Relaxed structures: amorphous Ge44Si23Se33

A learned potential made each cell by melting and quenching, and DFT then relaxed it at 0 K.

A cell of the glass, with its volume free (44 Ge, 33 Se and 23 Si atoms), relaxed in r2SCAN+rVV10:
100
Lattice="13.7209 0 0 0 13.7209 0 0 0 13.7209" pbc="T T T"
Ge 4.874 12.716 0.122
Se 13.635 2.359 0.154
Ge 13.069 10.147 0.513
Ge 6.73 0.553 0.643
Ge 9.802 11.884 0.681
Ge 11.527 1.599 1.029
Ge 5.275 9.156 1.186
Se 13.686 12.317 1.355
Ge 4.134 5.212 1.586
Se 3.084 3.138 1.782
Si 10.322 7.99 1.806
Si 11.581 13.048 1.785
Ge 8.326 4.782 1.949
Ge 2.957 8.735 1.911
Ge 5.818 11.418 1.987
Si 8.213 11.247 2.335
Se 12.308 8.926 2.462
Si 6.237 5.635 2.638
Se 12.085 4.885 2.934
Ge 6.396 7.965 2.92
Si 8.516 9.032 2.934
Ge 7.419 0.952 3.011
Si 11.07 2.835 2.992
Si 10.105 6.023 2.967
Se 2.604 6.471 2.959
Ge 8.742 2.936 3.457
Ge 5.187 1.286 4.108
Se 3.077 9.753 4.139
Ge 8.715 12.821 4.058
Si 11.126 13.107 4.082
Se 5.067 12.418 4.245
Se 0.431 1.731 4.641
Se 5.732 4.658 4.604
Si 11.853 1.528 4.711
Si 4.978 8.544 4.783
Ge 3.994 6.329 5.249
Se 9.016 9.03 5.23
Se 12.319 11.488 5.216
Ge 9.771 6.665 5.315
Ge 7.025 11.979 5.676
Se 11.96 7.429 5.895
Ge 8.57 2.993 5.993
Si 6.565 1.557 6.156
Ge 6.67 9.564 6.301
Ge 1.661 5.93 6.58
Si 10.702 2.032 6.668
Si 0.518 0.873 6.753
Si 12.62 12.889 6.995
Se 2.656 0.1 7.157
Ge 8.711 5.381 7.181
Ge 12.808 5.661 7.31
Se 5.28 3.15 7.365
Se 6.495 6.398 7.515
Se 6.7 13.45 7.537
Ge 0.057 9.019 7.722
Se 10.668 0.016 7.866
Se 2.449 8 7.996
Ge 11.523 3.693 8.171
Si 1.888 4.065 8.211
Ge 3.275 2.066 8.342
Ge 13.719 2.606 8.343
Ge 6.712 8.547 8.644
Se 10.078 10.152 8.566
Se 13.666 11.58 8.601
Ge 9.766 6.203 9.392
Si 5.981 2.908 9.579
Se 8.167 2.526 9.665
Ge 12.226 6.391 9.666
Si 8.937 8.48 9.747
Si 11.901 10.658 9.897
Si 2.757 7.418 10.25
Ge 13.109 8.638 10.167
Se 4.527 1.325 10.292
Ge 2.12 5.099 10.328
Se 0.609 1.449 10.406
Se 5.647 4.94 10.567
Ge 4.939 8.602 10.584
Se 4.156 11.042 10.648
Ge 8.314 4.684 10.91
Se 7.719 12.494 11
Se 10.948 2.631 11.085
Si 13.605 5.154 11.248
Se 11.666 12.289 11.433
Si 13.131 2.89 11.72
Si 1.105 8.164 11.802
Ge 3.654 4.273 12.008
Si 5.996 11.42 12.133
Ge 8.923 9.06 12.152
Ge 2.578 11.932 12.615
Ge 6.423 9.06 12.67
Ge 10.973 10.43 12.829
Ge 9.826 1.849 13.043
Ge 8.587 13.465 12.998
Se 0.164 6.467 13.104
Se 4.026 6.308 13.225
Ge 3.538 2.121 13.343
Ge 8.377 3.812 13.362
Se 9.909 7.172 13.411
Se 6.178 2.763 13.638
Ge 1.716 9.694 13.577

A cell of the glass, with its volume free (44 Ge, 33 Se and 23 Si atoms), relaxed in r2SCAN+rVV10:
100
Lattice="13.599 0 0 0 13.599 0 0 0 13.599" pbc="T T T"
Ge 12.708 5.672 0.025
Ge 5.99 9.939 0.214
Ge 3.431 9.788 0.376
Se 6.319 7.331 0.465
Ge 1.123 1.647 0.838
Ge 8.484 10.445 0.815
Ge 1.167 12.728 0.764
Se 5.029 2.829 0.931
Si 11.317 3.968 0.863
Ge 12.309 1.815 1.169
Si 13.534 8.905 1.674
Ge 9.621 12.55 1.732
Ge 0.476 6.549 1.907
Ge 1.574 10.543 1.889
Ge 2.941 5.96 2.032
Se 10.461 7.555 2.155
Si 3.708 3.722 2.591
Se 5.85 10.966 2.638
Se 1.685 2.658 2.91
Ge 6.846 7.389 2.895
Se 8.062 2.37 3.047
Ge 10.77 4.2 3.19
Ge 8.042 9.681 3.237
Se 11.512 11.68 3.151
Ge 11.813 9.295 3.31
Ge 4.349 7.413 3.393
Ge 11.511 1.75 3.525
Ge 8.951 5.986 3.587
Ge 12.693 5.715 3.873
Ge 9.318 0.332 3.955
Si 4.417 9.731 3.987
Si 2.469 11.049 4.014
Se 2.944 13.297 4.015
Se 4.931 3.822 4.569
Si 6.698 2.337 4.84
Se 6.241 0.098 5.069
Ge 11.668 7.64 5.209
Se 0.67 4.465 5.29
Se 2.993 6.841 5.266
Ge 13.021 2.36 5.485
Se 9.381 7.146 5.666
Se 0.94 11.021 5.721
Se 5.615 9.475 5.923
Si 2.097 12.982 6.131
Se 11.045 3.229 6.588
Si 4.232 7.902 6.817
Se 7.4 3.23 6.909
Se 8.153 11.38 7.014
Se 11.569 13.057 7.006
Ge 0.943 1.227 7.178
Se 12.798 8.377 7.238
Si 7.087 13.412 7.167
Se 2.775 2.844 7.295
Ge 13.337 5.594 7.613
Se 3.632 12.126 7.598
Se 5.712 6.375 7.677
Si 10.74 1.434 7.963
Si 8.388 1.466 8.099
Se 2.674 8.715 8.206
Si 5.151 0.031 8.415
Ge 1.99 6.424 8.726
Ge 11.666 11.701 9.011
Ge 11.535 9.262 9.085
Ge 4.057 2.06 9.154
Se 9.199 8.645 9.175
Si 8.359 10.777 9.194
Si 4.299 5.979 9.443
Se 8.654 5.232 9.505
Ge 0.336 0.93 9.603
Ge 12.467 4.364 9.84
Si 11.842 2.037 9.973
Se 6.415 10.551 10.375
Se 9.742 12.16 10.373
Si 8.131 1.614 10.496
Ge 5.043 3.929 10.459
Se 1.831 10.976 10.459
Ge 13.474 12.35 10.523
Si 5.483 12.656 10.47
Ge 2.405 1.283 10.795
Si 7.401 3.809 10.817
Se 4.973 7.714 10.776
Si 10.456 5.114 10.918
Ge 1.179 6.951 10.955
Ge 12.785 8.417 11.132
Si 3.236 12.628 11.247
Si 10.225 1.529 11.688
Ge 0.378 4.742 11.767
Se 6.592 0.503 11.87
Ge 11.094 7.016 12.175
Ge 3.001 8.065 12.18
Ge 1.965 3.006 12.513
Si 9.928 3.635 12.642
Si 4.126 4.008 12.729
Ge 12.851 12.187 12.879
Se 7.736 4.165 13.056
Ge 12.509 9.771 13.219
Ge 10.997 0.097 13.544
Ge 4.016 6.299 13.517
Se 3.524 12.354 13.507
Ge 10.196 8.888 13.552

A cell of the glass, with its volume free (44 Ge, 33 Se and 23 Si atoms), relaxed in r2SCAN+rVV10:
100
Lattice="13.5009 0 0 0 13.5009 0 0 0 13.5009" pbc="T T T"
Ge 5.075 0.128 0.053
Si 11.946 1.023 0.111
Ge 13.218 11.322 0.149
Si 0.813 1.321 0.249
Ge 1.806 12.605 0.166
Se 4.484 4.591 0.749
Ge 12.988 8.924 0.838
Se 10.65 2.757 0.906
Ge 6.73 3.57 0.957
Se 11.551 12.624 1.313
Ge 6.902 1.089 1.468
Ge 1.468 7.754 1.687
Ge 3.656 12.436 1.699
Ge 7.232 5.823 1.772
Se 13.303 4.293 2.02
Ge 4.587 10.169 1.99
Si 1.374 2.61 2.175
Ge 9.64 8.352 2.318
Se 9.669 5.881 2.398
Si 3.351 3.822 2.787
Si 11.854 8.799 2.966
Si 0.725 6.032 3.2
Ge 2.962 8.942 3.351
Ge 6.42 10.931 3.391
Ge 6.654 13.414 3.712
Ge 3.248 0.165 3.826
Se 0.968 1.053 3.826
Se 4.666 2.271 3.85
Se 5.93 6.16 3.754
Si 8.059 9.251 3.793
Se 1.586 10.712 4.22
Se 11.736 10.7 4.19
Se 8.046 3.345 4.414
Se 12.59 7.147 4.385
Se 10.744 0.626 4.525
Si 9.499 5.078 4.611
Ge 2.525 5.265 4.641
Ge 8.766 12.807 4.805
Si 9.586 10.555 4.929
Si 7.169 7.554 5.089
Se 11.382 4.052 5.312
Si 3.31 7.498 5.346
Si 9.808 2.382 5.539
Ge 3.23 11.866 5.603
Ge 5.407 10.695 5.713
Se 8.962 6.587 6.187
Ge 1.626 3.451 6.308
Ge 5.389 8.298 6.51
Ge 4.227 2.623 6.615
Se 1.712 7.959 6.984
Si 8.518 12.309 7.134
Se 9.418 10.161 7.208
Ge 0.389 5.802 7.347
Ge 0.059 10.208 7.333
Se 5.691 4.48 7.481
Se 8.834 2.146 7.613
Ge 6.174 12.059 7.655
Se 12.219 0.297 7.824
Ge 2.023 11.745 7.806
Si 9.942 0.225 8.238
Ge 4.783 0.602 8.258
Ge 2.299 3.806 8.718
Se 11.458 7.099 8.745
Se 11.7 3.713 8.876
Si 5.98 8.234 8.943
Se 3.507 9.978 8.852
Si 4.52 4.428 9.434
Ge 2.75 13.362 9.542
Si 12.573 1.708 9.623
Ge 5.874 10.577 9.649
Se 8.115 7.465 9.686
Si 1.401 1.86 9.888
Se 1.139 5.848 9.858
Ge 0.028 9.984 9.942
Se 6.374 1.041 10.007
Si 12.382 5.509 10.104
Ge 9.056 10.003 10.33
Ge 4.764 6.668 10.394
Ge 11.417 8.89 10.396
Se 9.68 13.044 10.377
Ge 2.284 9.693 10.949
Si 5.436 2.864 10.986
Se 12.84 11.886 11.316
Si 11.109 1.071 11.369
Ge 6.936 6.239 11.498
Ge 3.052 11.945 11.626
Se 1.534 2.78 12.044
Ge 5.532 11.467 12.048
Ge 7.349 3.876 12.068
Si 3.533 7.93 12.08
Ge 9.375 2.451 12.345
Se 11.675 5.42 12.252
Ge 11.465 7.796 12.607
Se 9.132 10.582 12.782
Ge 3.995 2.304 12.923
Se 8.233 0.457 13.053
Se 2.062 6.561 13.177
Ge 5.241 9.217 13.279
Ge 7.103 7.566 13.492
Si 9.311 8.459 13.493

A cell of the glass, with its volume free (44 Ge, 33 Se and 23 Si atoms), relaxed in r2SCAN+rVV10:
100
Lattice="13.5818 0 0 0 13.5818 0 0 0 13.5818" pbc="T T T"
Ge 8.273 11.705 0.033
Si 12 4.595 0.176
Se 11.852 2.336 0.406
Ge 13.407 11.473 0.432
Se 9.814 13.46 0.7
Ge 9.846 9.932 0.873
Se 2.747 11.288 0.974
Se 1.971 7.414 1.215
Ge 3.693 9.083 1.273
Ge 6.687 4.592 1.426
Se 6.358 11.722 1.494
Se 7.815 2.519 1.58
Si 11.218 11.851 1.575
Se 1.89 0.913 1.948
Si 12.297 4.693 2.457
Se 8.111 6.399 2.679
Si 8.815 8.771 2.703
Se 12.006 6.914 2.762
Si 2.332 12.461 2.92
Se 0.898 4.293 3.042
Se 4.887 4.828 3.037
Ge 6.874 10.149 3.212
Si 4.989 8.687 3.321
Se 0.219 9.501 3.494
Ge 0.902 2.022 3.82
Ge 8.731 2.316 3.801
Si 6.056 6.62 3.826
Ge 12.032 12.537 3.805
Ge 11.013 3.229 3.914
Se 8.469 13.536 3.876
Se 4.298 12.53 4.132
Si 0.566 11.548 4.17
Si 12.298 1.271 4.615
Ge 10.025 8.79 4.837
Si 11.617 7.014 5.009
Se 3.616 8.814 5.174
Ge 10.853 11.038 5.405
Se 2.65 2.28 5.49
Ge 7.166 10.659 5.609
Ge 10.723 4.9 5.675
Si 3.563 11.071 5.741
Se 7.518 2.874 5.795
Ge 8.868 12.361 5.921
Si 6.852 6.625 6.079
Se 0.004 7.418 6.199
Si 8.123 8.591 6.329
Ge 1.045 4.942 6.394
Si 8.443 4.877 6.425
Ge 1.46 11.908 6.441
Si 2.224 0.58 6.941
Si 12.354 1.701 6.962
Si 12.362 4.024 7.149
Ge 5.406 11.036 7.207
Se 5.133 6.004 7.537
Se 11.843 10.241 7.504
Se 5.909 13.463 7.559
Ge 9.31 12.858 8.238
Se 0.66 1.466 8.434
Si 11.273 0.486 8.642
Ge 3.877 0.536 8.692
Ge 0.311 7.142 8.74
Ge 8.236 8.85 8.71
Ge 8.955 4.659 8.785
Se 1.776 5.266 8.778
Ge 2.096 8.842 8.817
Ge 1.178 11.148 8.812
Ge 9.923 10.591 8.91
Ge 5.912 9.64 9.185
Ge 11.344 4.2 9.292
Ge 7.499 0.215 9.463
Se 4.135 2.757 9.493
Ge 4.917 7.393 9.536
Ge 13.113 12.796 9.59
Ge 7.822 2.637 9.853
Ge 8.671 6.787 10.025
Ge 3.093 12.265 10.112
Si 11.187 2.084 10.394
Ge 12.345 6.143 10.39
Ge 2.983 7.94 11.028
Ge 5.081 11.094 11.031
Se 10.64 11.14 11.114
Ge 5.833 2.687 11.227
Ge 6.578 6.653 11.217
Si 10.507 7.141 11.519
Se 9.265 1.931 11.63
Se 1.051 3.059 11.627
Ge 6.867 12.673 11.641
Se 2.319 13.57 11.936
Si 12.83 1.742 12.022
Ge 13.542 13.044 12.015
Ge 0.167 5.214 12.199
Ge 4.526 9.24 12.529
Si 11.025 9.258 12.45
Ge 5.827 4.753 12.605
Se 5.66 0.863 12.75
Si 2.248 6.381 12.768
Se 6.8 8.434 12.786
Se 13.219 9.239 12.947
Se 3.511 4.48 13.035
Se 9.976 5.581 13.15

A cell of the glass, with its volume free (44 Ge, 33 Se and 23 Si atoms), relaxed in r2SCAN+rVV10:
100
Lattice="13.4971 0 0 0 13.4971 0 0 0 13.4971" pbc="T T T"
Se 13.425 0.609 0.032
Si 9.068 5.836 0.031
Ge 1.758 9.774 0.006
Se 5.877 0.948 0.211
Se 7.772 11.524 0.261
Ge 11.455 5.786 0.353
Se 8.394 7.975 0.389
Ge 2.895 7.299 0.601
Ge 10.039 11.054 0.946
Se 9.676 1.079 0.957
Ge 12.231 7.908 1.289
Ge 7.932 4.32 1.507
Si 2.768 11.026 1.805
Se 3.041 3.866 1.94
Se 11.889 4.066 1.974
Ge 10.035 8.822 1.954
Ge 4.88 9.881 2.043
Ge 3.197 13.428 2.021
Ge 11.27 12.895 2.116
Si 9.879 3.004 2.218
Si 6.766 11.405 2.287
Ge 4.073 5.996 2.401
Ge 5.622 0.039 2.523
Ge 6.394 5.291 3.159
Se 0.138 1.141 3.331
Ge 13.443 8.39 3.402
Se 12.733 10.742 3.555
Ge 1.575 10.198 3.656
Si 2.321 0.969 4
Si 3.179 3.17 4.11
Si 5.046 8.556 4.083
Ge 9.763 12.662 4.137
Ge 9.045 8.612 4.22
Ge 8.063 10.908 4.313
Ge 6.355 1.374 4.542
Se 3.437 6.95 4.542
Ge 7.021 7.23 4.527
Ge 10.108 2.601 4.561
Ge 5.454 3.631 4.792
Se 1.455 4.472 4.857
Si 12.314 1.52 5.152
Ge 8.616 0.92 5.412
Ge 12.553 7.33 5.456
Se 9.638 4.66 5.639
Ge 12.084 4.825 5.602
Si 2.487 10.795 5.796
Se 11.554 12.758 5.902
Si 2.769 13.161 5.864
Se 10.627 8.685 6.002
Si 4.608 9.839 5.982
Ge 6.426 11.404 6.157
Se 5.123 0.081 6.308
Si 6.435 6.645 6.808
Si 5.469 4.492 7.034
Si 0.06 1.918 7.083
Si 1.274 3.929 7.093
Ge 10.113 0.519 7.443
Ge 0.613 7.907 7.409
Se 1.053 10.36 7.456
Ge 4.864 8.189 7.737
Se 1.676 0.329 7.762
Se 13.146 5.253 7.97
Se 8.311 6.785 8.148
Ge 3.333 4.479 8.218
Se 11.65 2.145 8.365
Ge 2.792 6.948 8.351
Si 7.226 11.234 8.437
Se 6.842 3.366 8.54
Se 9.473 10.588 8.498
Se 12.485 8.458 9.171
Si 5.95 9.548 9.393
Ge 9.571 12.834 9.543
Si 7.426 5.322 9.67
Se 7.178 13.118 9.732
Ge 3.824 2.583 9.885
Se 13.183 12.598 10.144
Se 4.223 10.856 10.172
Se 10.948 4.905 10.252
Se 1.229 2.634 10.53
Ge 9.613 8.852 10.511
Se 5.64 6.145 10.804
Ge 2.295 7.216 10.754
Si 13.411 7.615 11.083
Se 7.257 9.186 11.186
Si 8.97 4.86 11.354
Si 0.904 0.477 11.488
Ge 11.18 12.874 11.486
Se 8.311 2.675 11.711
Ge 3.338 9.274 11.691
Ge 4.56 4.173 11.763
Si 12.6 5.485 11.766
Se 2.946 13.109 11.864
Ge 10.842 10.51 12.185
Si 2.614 5.5 12.433
Ge 11.345 1.728 12.57
Ge 0.737 3.877 12.697
Ge 12.923 9.26 12.806
Ge 6.507 3.264 13.246
Se 5.008 8.456 13.443
Ge 3.315 1.463 13.486

A cell of the glass, with its volume free (44 Ge, 33 Se and 23 Si atoms), relaxed in r2SCAN+rVV10:
100
Lattice="13.5599 0 0 0 13.5599 0 0 0 13.5599" pbc="T T T"
Ge 8.1 12.142 0.019
Ge 2.419 6.056 0.082
Ge 4.835 10.04 0.173
Ge 2.569 12.823 0.217
Ge 11.166 3.264 0.398
Ge 9.876 8.652 0.389
Si 6.622 6.606 0.471
Ge 4.691 0.465 0.586
Ge 0.474 8.49 0.878
Si 5.94 12.004 0.978
Se 12.606 11.573 1.133
Si 8.953 3.663 1.349
Si 0.339 6.19 1.318
Ge 13.017 1.858 1.497
Ge 4.402 6.626 1.476
Si 11.904 9.312 1.532
Ge 10.184 0.453 1.664
Si 8.401 7.381 1.817
Ge 3.168 3.337 2.04
Se 9.32 11.8 2.043
Si 4.193 8.882 2.146
Ge 1.444 11.664 2.172
Se 8.286 1.87 2.547
Se 9.567 5.536 2.596
Si 1.939 9.318 2.593
Se 0.9 3.347 2.783
Se 4.242 1.438 3.087
Se 4.193 5.101 3.296
Se 6.041 11.88 3.271
Ge 12.129 0.42 3.397
Se 11.495 8.605 3.611
Si 5.911 9.625 3.556
Ge 13.024 6.533 3.717
Se 7.896 8.503 3.776
Si 0.695 12.985 4.056
Se 1.121 8.34 4.549
Ge 2.501 0.875 4.703
Se 12.094 1.797 5.413
Se 4.926 9.335 5.592
Se 10.404 11.815 5.606
Se 4.005 12.937 5.868
Se 0.868 4.463 6.037
Se 8.377 5.234 5.956
Ge 2.994 7.36 5.995
Se 0.392 11.878 6.042
Se 8.57 1.392 6.333
Si 2.212 2.652 6.326
Si 10.646 0.389 6.494
Se 4.426 3.231 6.673
Se 11.988 7.532 7.036
Si 2.459 11.872 7.146
Si 8.967 3.442 7.328
Se 7.337 10.974 7.25
Ge 6.379 8.818 7.494
Ge 2.569 9.447 7.471
Si 9.587 10.723 7.513
Ge 8.135 6.927 7.67
Ge 1.947 5.82 7.761
Si 10.081 8.379 8.041
Se 1.189 1.591 8.137
Se 11.074 3.791 8.155
Si 3.717 4.388 8.516
Se 11.518 0.179 8.615
Se 7.51 3.263 9.044
Se 0.677 9.849 9.045
Si 12.992 7.934 9.082
Ge 4.4 9.06 9.059
Si 10.072 12.141 9.351
Se 4.456 0.873 9.535
Si 7.516 5.526 9.564
Ge 2.44 12.736 9.562
Ge 2.719 2.554 9.698
Ge 0.716 6.094 9.868
Se 8.042 13.039 9.946
Ge 5.222 5.279 10.185
Ge 11.024 8.406 10.283
Se 4.374 11.186 10.439
Ge 10.801 3.793 10.529
Ge 4.301 7.421 10.861
Se 7.6 9.093 10.925
Ge 10.807 10.678 11.1
Ge 13.167 4.378 11.223
Ge 9.01 5.345 11.422
Se 13.138 13.271 11.433
Si 2.049 7.227 11.549
Ge 5.572 1.114 11.839
Ge 1.475 2.78 11.815
Se 10.595 1.824 11.97
Ge 8.125 0.644 12.061
Ge 5.446 3.599 12.061
Ge 12.92 11.075 12.239
Ge 10.57 6.998 12.284
Ge 1.225 9.389 12.289
Si 3.088 10.884 12.39
Ge 5.954 8.281 12.455
Si 8.905 10.224 12.454
Ge 0.788 0.844 13.143
Ge 3.247 3.831 13.18
Ge 7.465 4.51 13.179
Ge 12.281 5.417 13.243
